Relaxed surfaces of CuHg2BS4 (Pmn21)

Miller indices refer to the conventional cell with roughly a = 7.2 Å, b = 6.7 Å, c = 6.4 Å. A slab's termination, or an adsorbate's site, needn't be the most stable one. Unless it was free, the lattice is the bulk crystal's, which may come from another functional.

A (110) slab (6 B, 6 Cu, 12 Hg and 24 S atoms), relaxed in r2SCAN:
48
Lattice="6.3002 0 0 0 9.9312 0 0 0 28.2144" pbc="T T F"
S 1.322 2.183 7.018
S 3.599 0.051 7.567
B 2.962 1.76 7.657
Hg 5.971 0.562 7.821
S 0.343 5.496 7.99
S 4.025 3.143 8.274
Cu 0.054 3.336 8.696
Hg 2.662 5.266 8.65
Hg 6.271 7.146 9.765
Cu 3.11 9.215 9.757
S 0.835 9.535 9.963
S 3.692 7.007 10.229
S 0.552 2.567 10.83
Hg 3.106 2.797 10.863
S 4.355 0.644 11.147
B 6.299 0.739 11.278
B 3.132 6.45 12.009
S 1.21 6.577 12.073
Hg 6.226 4.451 12.52
S 3.689 4.629 12.504
S 0.498 0.137 13.06
S 4.021 7.589 13.297
Hg 3.014 9.909 13.29
Cu 0.006 7.814 13.547
Cu 3.156 3.888 14.668
Hg 6.164 1.794 14.924
S 0.871 4.114 14.918
S 3.648 1.634 15.155
S 0.539 7.074 15.711
Hg 3.076 7.251 15.695
S 4.36 5.126 16.142
B 6.282 5.252 16.205
B 3.149 1.032 16.937
S 1.205 1.127 17.067
Hg 6.256 8.906 17.351
S 3.702 9.136 17.384
S 0.542 4.696 17.985
S 3.985 2.168 18.251
Hg 3.121 4.556 18.449
Cu 6.26 2.488 18.457
Cu 3.204 8.367 19.519
Hg 5.812 6.436 19.564
S 0.874 8.56 19.941
S 3.493 6.206 20.224
Hg 2.821 1.209 20.394
B 6.112 0.011 20.558
S 0.449 1.721 20.647
S 4.472 9.519 21.197

A (110) slab (6 B, 6 Cu, 12 Hg and 24 S atoms), relaxed in r2SCAN:
48
Lattice="6.3002 0 0 0 9.9312 0 0 0 27.8923" pbc="T T F"
S 0.904 9.67 7.214
S 3.601 6.8 7.609
Hg 5.796 7.755 7.601
Cu 2.974 8.999 7.742
S 0.546 2.638 8.137
S 4.373 0.776 8.234
B 0.048 0.834 8.557
Hg 2.975 2.802 8.57
B 3.141 6.418 9.441
S 1.22 6.545 9.45
Hg 6.278 4.406 9.888
S 3.739 4.648 10.03
S 0.451 0.181 10.36
Hg 2.986 0.02 10.502
S 4.018 7.639 10.682
Cu 0.004 7.825 10.885
Cu 3.139 3.839 12.135
Hg 6.149 1.794 12.276
S 0.852 4.125 12.339
S 3.636 1.58 12.494
Hg 3.013 7.324 13.017
S 0.497 7.108 13.112
S 4.34 5.195 13.528
B 6.266 5.291 13.597
B 3.116 0.972 14.295
S 1.19 1.068 14.364
S 3.647 9.085 14.78
Hg 6.163 8.869 14.875
S 0.486 4.683 15.398
S 4.002 2.138 15.553
Hg 2.999 4.469 15.617
Cu 6.289 2.423 15.757
Cu 3.154 8.369 17.007
S 0.868 8.555 17.211
Hg 6.136 6.243 17.39
S 3.601 6.081 17.532
S 0.589 1.614 17.863
Hg 3.128 1.856 18.004
S 4.37 9.649 18.443
B 6.291 9.775 18.452
Hg 6.125 3.461 19.322
B 3.198 5.428 19.336
S 1.223 5.486 19.659
S 3.696 3.625 19.755
Cu 6.124 7.194 20.15
Hg 2.646 8.439 20.292
S 0.45 9.394 20.283
S 4.054 6.524 20.679

A (100) slab (4 B, 4 Cu, 8 Hg and 16 S atoms), relaxed in r2SCAN with the first 16 atoms held:
32
Lattice="6.3002 0 0 0 6.6786 0 0 0 27.1849" pbc="T T F"
S 4.338 1.003 10.745
B 6.265 1.16 10.745
Cu 3.137 5.736 10.745
S 0.851 6.12 10.745
S 0.484 2.068 12.4
Hg 6.15 4.572 12.523
Hg 3 2.107 12.642
S 3.635 4.611 12.765
S 4.001 0.558 14.42
Cu 6.287 0.942 14.42
B 3.115 5.519 14.42
S 1.188 5.676 14.42
S 3.635 4.611 16.076
Hg 3 2.107 16.198
Hg 6.15 4.572 16.318
S 0.484 2.068 16.44
S 4.02 0.486 6.927
S 1.328 5.6 6.881
Cu 6.146 0.473 7.595
B 3.007 5.785 7.556
Hg 3.044 2.045 8.707
S 3.673 4.595 8.815
Hg 6.255 4.587 8.769
S 0.516 2.049 9.098
B 6.264 1.204 18.122
Cu 3.145 5.689 18.113
S 4.316 1.015 18.171
S 0.829 6.126 18.172
Hg 2.967 2.638 19.544
Hg 5.868 4.443 19.618
S 0.521 2.092 19.723
S 3.558 4.884 20.235

A (210) slab (8 B, 8 Cu, 16 Hg and 32 S atoms), relaxed in r2SCAN:
64
Lattice="6.3002 0 0 0 15.246 0 0 0 25.3448" pbc="T T F"
S 0.341 13.876 6.995
S 1.299 10.451 7.219
S 0.857 3.256 7.303
S 0.449 6.257 7.431
Hg 0.151 0.957 7.67
Hg 2.867 6.406 7.777
Hg 2.635 14.005 7.761
B 2.96 10.311 7.892
Cu 2.895 2.682 8.08
S 4.324 4.444 8.072
S 4.019 11.794 8.051
Hg 0 8.651 8.348
B 6.273 4.617 8.353
Cu 0.035 12.078 8.414
S 3.721 8.724 8.473
S 3.832 0.739 8.743
S 0.414 4.528 10.25
S 1.211 0.926 10.378
Hg 2.947 4.401 10.493
B 3.12 0.783 10.552
Hg 3.083 12.253 10.59
S 0.542 12.022 10.661
Cu 3.131 8.592 10.764
S 0.849 8.94 10.815
S 3.982 2.305 11.393
Cu 6.271 2.514 11.424
Hg 6.163 6.707 11.47
Hg 6.18 14.423 11.533
S 4.349 10.331 11.609
S 3.659 14.487 11.633
B 6.287 10.452 11.663
S 3.637 6.574 11.786
S 0.487 10.444 13.559
S 0.509 2.531 13.712
B 3.137 6.565 13.682
S 1.199 6.687 13.736
Hg 3.03 2.595 13.812
Hg 3.013 10.311 13.875
Cu 3.121 14.504 13.921
S 0.832 14.713 13.952
S 3.999 8.078 14.529
Cu 6.281 8.426 14.581
S 3.692 4.996 14.684
B 6.271 0.989 14.792
Hg 6.233 4.765 14.754
Hg 6.097 12.617 14.852
S 4.361 0.846 14.967
S 3.564 12.49 15.095
S 0.682 1.033 16.602
Cu 3.186 4.94 16.931
S 0.571 8.294 16.872
Hg 3.15 8.367 16.997
B 3.123 12.4 16.992
S 0.868 5.224 17.293
S 1.174 12.574 17.273
Cu 6.045 14.336 17.265
B 6.11 6.707 17.453
Hg 5.785 3.013 17.584
Hg 6.017 10.612 17.568
Hg 3.301 0.815 17.675
S 3.599 10.76 17.914
S 4.007 13.762 18.042
S 4.449 6.566 18.126
S 3.491 3.142 18.35

A (120) slab (8 B, 8 Cu, 16 Hg and 32 S atoms), relaxed in r2SCAN:
64
Lattice="6.3002 0 0 0 16.1463 0 0 0 27.1762" pbc="T T F"
S 3.638 0.904 7.139
S 1.369 3.109 7.254
Hg 5.999 1.35 7.498
B 3.009 2.508 7.736
S 3.55 13.351 8.604
S 4.068 3.645 8.739
Hg 5.854 13.848 9.026
Cu 3.148 15.605 8.988
Cu 0.097 3.714 9.193
S 0.375 5.993 9.167
S 0.895 15.947 9.284
Hg 2.692 5.545 9.709
S 3.547 10.404 9.91
B 3.116 12.282 10.166
S 1.181 12.309 10.274
Hg 5.823 10.3 10.633
S 4.395 0.425 10.712
B 0.044 0.483 10.882
S 0.588 2.353 11.022
Hg 3.143 2.548 11.135
Hg 6.27 6.796 11.449
S 3.69 6.763 11.747
Cu 3.173 9.105 11.835
S 3.996 13.002 11.779
Cu 6.299 13.12 12.055
S 0.898 9.129 12.321
S 0.518 15.462 12.373
Hg 3.039 15.219 12.507
Hg 6.243 3.604 13.231
S 3.707 3.814 13.236
B 3.16 5.72 13.288
S 1.228 5.786 13.478
S 4.378 9.777 13.698
B 0.01 9.843 13.888
S 0.557 11.748 13.94
Hg 3.093 11.959 13.945
Hg 6.19 0.344 14.669
S 3.668 0.101 14.803
S 4.048 6.434 14.855
Cu 3.149 2.443 15.122
Cu 0.023 6.458 15.341
S 0.846 2.561 15.397
S 0.54 8.8 15.43
Hg 3.12 8.767 15.727
Hg 6.293 13.015 16.042
S 3.738 13.21 16.154
B 3.195 15.08 16.294
Hg 2.673 5.263 16.543
S 1.244 15.137 16.464
S 4.331 3.253 16.902
B 6.266 3.28 17.01
S 0.397 5.159 17.266
Hg 5.842 10.018 17.468
S 4.045 15.762 17.892
S 3.526 9.57 18.01
Cu 3.247 11.849 17.983
Hg 2.704 1.715 18.15
Cu 6.298 16.104 18.188
S 0.918 11.918 18.437
S 0.4 2.212 18.572
B 6.159 13.055 19.44
Hg 2.849 14.213 19.678
S 4.519 12.454 19.923
S 0.487 14.659 20.037
